Relaxed crystal structures

YRh2Sn (I4/mmm), relaxed in r2SCAN:
{"group": "I4/mmm", "cell": {"a": 4.5, "c": 7.123}, "sites": [["Y", "2a", 0, 0, 0], ["Rh", "4d", 0, 0.5, 0.25], ["Sn", "2b", 0, 0, 0.5]]}

Tm2SnTe (I41/amd), relaxed in r2SCAN:
{"group": "I4_1/amd", "origin": 2, "cell": {"a": 6.108, "c": 12.299}, "sites": [["Tm", "8e", 0, 0.25, 0.1189], ["Sn", "4a", 0, 0.75, 0.125], ["Te", "4b", 0, 0.25, 0.375]]}
